Relaxed structures: Fm-3m TaC(100) on Imm2 Cu2SnTe3(010)

8 cells of TaC(100) on 3 of Cu2SnTe3(010), with [001] along [100]; the film is strained by +1.7% and −2.4% in the plane and +0.3% along its normal. The learned potential PET-MAD placed the film on the substrate, for up to three pairs of terminations. DFT then relaxed up to 6 Å on each side of the interface, with the rest of the substrate held and the rest of the film rigid, and the same atoms of each slab alone.

The interface (48 C, 12 Cu, 6 Sn, 48 Ta and 18 Te atoms), relaxed in r2SCAN+rVV10:
132
Lattice="4.3494 0 0 0 18.1158 0 0 0 38.4" pbc="T T F"
Te 2.164 4.525 6.604
Te 2.164 10.563 6.604
Te 2.164 16.602 6.604
Cu 4.34 5.583 7.312
Cu 4.34 11.622 7.312
Cu 4.34 17.66 7.312
Sn 2.167 3.203 9.007
Sn 2.167 9.242 9.007
Sn 2.167 15.28 9.007
Te 4.342 1.366 9.052
Te 4.342 7.404 9.052
Te 4.342 13.443 9.052
Cu 0 0.004 11.239
Cu 0 6.043 11.239
Cu 0 12.082 11.239
Te 2.175 4.703 11.358
Te 2.175 10.741 11.358
Te 2.175 16.78 11.358
Te 0 1.76 13.085
Te 0.003 7.799 13.084
Cu 2.171 14.961 13.163
Cu 2.174 3.049 13.291
Te 4.346 13.645 13.269
Cu 2.178 9.107 13.459
Te 2.176 16.564 15.207
Sn 0.002 0.263 15.386
Sn 0 6.28 15.37
Te 2.176 4.386 15.471
Sn 0.009 11.99 15.695
Te 2.183 10.017 15.999
Cu 2.178 15.061 17.153
Cu 2.181 2.778 17.45
Te 0.003 14.064 17.768
Te 0.006 1.579 17.894
Te 0.008 7.225 18.005
Cu 2.185 8.791 18.481
C 2.194 4.832 20.539
C 2.193 9.354 20.471
C 0.018 11.616 20.547
C 2.193 0.302 20.563
C 0.019 2.584 20.614
C 2.192 13.885 20.581
C 0.018 16.167 20.561
Ta 0.018 0.295 20.678
Ta 2.194 2.584 20.716
Ta 0.019 4.828 20.737
Ta 2.194 7.041 20.742
C 0.02 7.093 20.666
Ta 0.019 9.38 20.694
Ta 2.193 11.652 20.716
Ta 0.018 13.869 20.662
Ta 2.193 16.146 20.709
C 0.019 0.301 22.814
Ta 2.193 0.291 22.843
C 2.194 2.562 22.814
C 0.019 4.823 22.828
C 2.194 7.099 22.835
C 0.019 9.362 22.8
Ta 2.193 9.367 22.832
Ta 0.019 11.63 22.844
C 2.194 11.624 22.802
C 0.018 13.893 22.825
Ta 2.193 13.886 22.848
C 2.194 16.146 22.799
Ta 0.019 16.156 22.841
Ta 0.019 2.558 22.857
Ta 2.194 4.825 22.867
Ta 0.019 7.093 22.879
Ta 0.019 0.295 25.027
Ta 2.193 2.558 25.033
Ta 0.019 4.832 25.038
Ta 2.194 7.097 25.037
Ta 0.019 9.366 25.026
Ta 2.194 11.629 25.022
Ta 0.018 13.89 25.033
Ta 2.194 16.159 25.026
C 2.193 0.303 25.087
C 0.019 2.563 25.092
C 2.194 4.83 25.094
C 0.019 7.1 25.098
C 2.194 9.364 25.071
C 0.019 11.626 25.083
C 2.193 13.894 25.09
C 0.019 16.149 25.085
C 0.019 0.303 27.303
Ta 2.194 0.303 27.303
Ta 0.019 2.567 27.303
C 2.194 2.567 27.303
C 0.019 4.832 27.303
Ta 2.194 4.832 27.303
Ta 0.019 7.096 27.303
C 2.194 7.096 27.303
C 0.019 9.361 27.303
Ta 2.194 9.361 27.303
Ta 0.019 11.625 27.303
C 2.194 11.625 27.303
C 0.019 13.889 27.303
Ta 2.194 13.889 27.303
Ta 0.019 16.154 27.303
C 2.194 16.154 27.303
Ta 0.018 0.305 29.477
Ta 2.193 2.569 29.477
Ta 0.018 4.834 29.477
Ta 2.193 7.098 29.477
Ta 0.018 9.363 29.477
Ta 2.193 11.627 29.477
Ta 0.018 13.892 29.477
Ta 2.193 16.156 29.477
C 2.191 0.305 29.554
C 0.017 2.569 29.554
C 2.191 4.834 29.554
C 0.017 7.098 29.554
C 2.191 9.363 29.554
C 0.017 11.627 29.554
C 2.191 13.892 29.554
C 0.017 16.156 29.554
Ta 2.196 0.309 31.613
Ta 0.021 2.573 31.613
Ta 2.196 4.838 31.613
Ta 0.021 7.102 31.613
Ta 2.196 9.367 31.613
Ta 0.021 11.631 31.613
Ta 2.196 13.896 31.613
Ta 0.021 16.16 31.613
C 0.022 0.307 31.842
C 2.196 2.572 31.842
C 0.022 4.836 31.842
C 2.196 7.101 31.842
C 0.022 9.365 31.842
C 2.196 11.63 31.842
C 0.022 13.894 31.842
C 2.196 16.159 31.842

The strained slab of Fm-3m TaC(100) alone (48 C and 48 Ta atoms), relaxed in r2SCAN+rVV10:
96
Lattice="4.3494 0 0 0 18.1158 0 0 0 25.6" pbc="T T F"
C 2.198 0.337 7.144
C 0.023 2.601 7.144
C 2.198 4.865 7.144
C 0.023 7.13 7.144
C 2.198 9.394 7.144
C 0.023 11.659 7.144
C 2.198 13.923 7.144
C 0.023 16.188 7.144
Ta 0.023 0.337 7.339
Ta 2.198 2.601 7.339
Ta 0.023 4.866 7.339
Ta 2.198 7.13 7.339
Ta 0.023 9.395 7.339
Ta 2.198 11.659 7.339
Ta 0.023 13.924 7.339
Ta 2.198 16.188 7.339
C 0.023 0.337 9.421
C 2.198 2.601 9.421
C 0.023 4.866 9.421
C 2.198 7.13 9.421
C 0.023 9.395 9.421
C 2.198 11.659 9.421
C 0.023 13.924 9.421
C 2.198 16.188 9.421
Ta 2.198 0.337 9.465
Ta 0.023 2.601 9.465
Ta 2.198 4.866 9.465
Ta 0.023 7.13 9.465
Ta 2.198 9.394 9.465
Ta 0.023 11.659 9.465
Ta 2.198 13.923 9.465
Ta 0.023 16.188 9.465
Ta 0.023 0.337 11.637
Ta 2.198 2.602 11.637
Ta 0.023 4.866 11.637
Ta 2.198 7.131 11.637
Ta 0.023 9.395 11.637
Ta 2.198 11.66 11.637
Ta 0.023 13.924 11.637
Ta 2.198 16.189 11.637
C 2.198 0.337 11.696
C 0.023 2.602 11.696
C 2.198 4.866 11.696
C 0.023 7.131 11.696
C 2.198 9.395 11.696
C 0.023 11.659 11.696
C 2.198 13.924 11.696
C 0.023 16.188 11.696
C 0.023 0.337 13.912
Ta 2.198 0.337 13.912
Ta 0.023 2.601 13.912
C 2.198 2.601 13.912
C 0.023 4.865 13.912
Ta 2.198 4.865 13.912
Ta 0.023 7.13 13.912
C 2.198 7.13 13.912
C 0.023 9.394 13.912
Ta 2.198 9.394 13.912
Ta 0.023 11.659 13.912
C 2.198 11.659 13.912
C 0.023 13.923 13.912
Ta 2.198 13.923 13.912
Ta 0.023 16.188 13.912
C 2.198 16.188 13.912
Ta 0.022 0.339 16.086
Ta 2.197 2.603 16.086
Ta 0.022 4.868 16.086
Ta 2.197 7.132 16.086
Ta 0.022 9.397 16.086
Ta 2.197 11.661 16.086
Ta 0.022 13.926 16.086
Ta 2.197 16.19 16.086
C 2.195 0.339 16.162
C 0.021 2.603 16.162
C 2.195 4.868 16.162
C 0.021 7.132 16.162
C 2.195 9.396 16.162
C 0.021 11.661 16.162
C 2.195 13.925 16.162
C 0.021 16.19 16.162
Ta 2.2 0.343 18.222
Ta 0.026 2.607 18.222
Ta 2.2 4.872 18.222
Ta 0.026 7.136 18.222
Ta 2.2 9.4 18.222
Ta 0.026 11.665 18.222
Ta 2.2 13.929 18.222
Ta 0.026 16.194 18.222
C 0.026 0.341 18.451
C 2.2 2.606 18.451
C 0.026 4.87 18.451
C 2.2 7.135 18.451
C 0.026 9.399 18.451
C 2.2 11.663 18.451
C 0.026 13.928 18.451
C 2.2 16.192 18.451
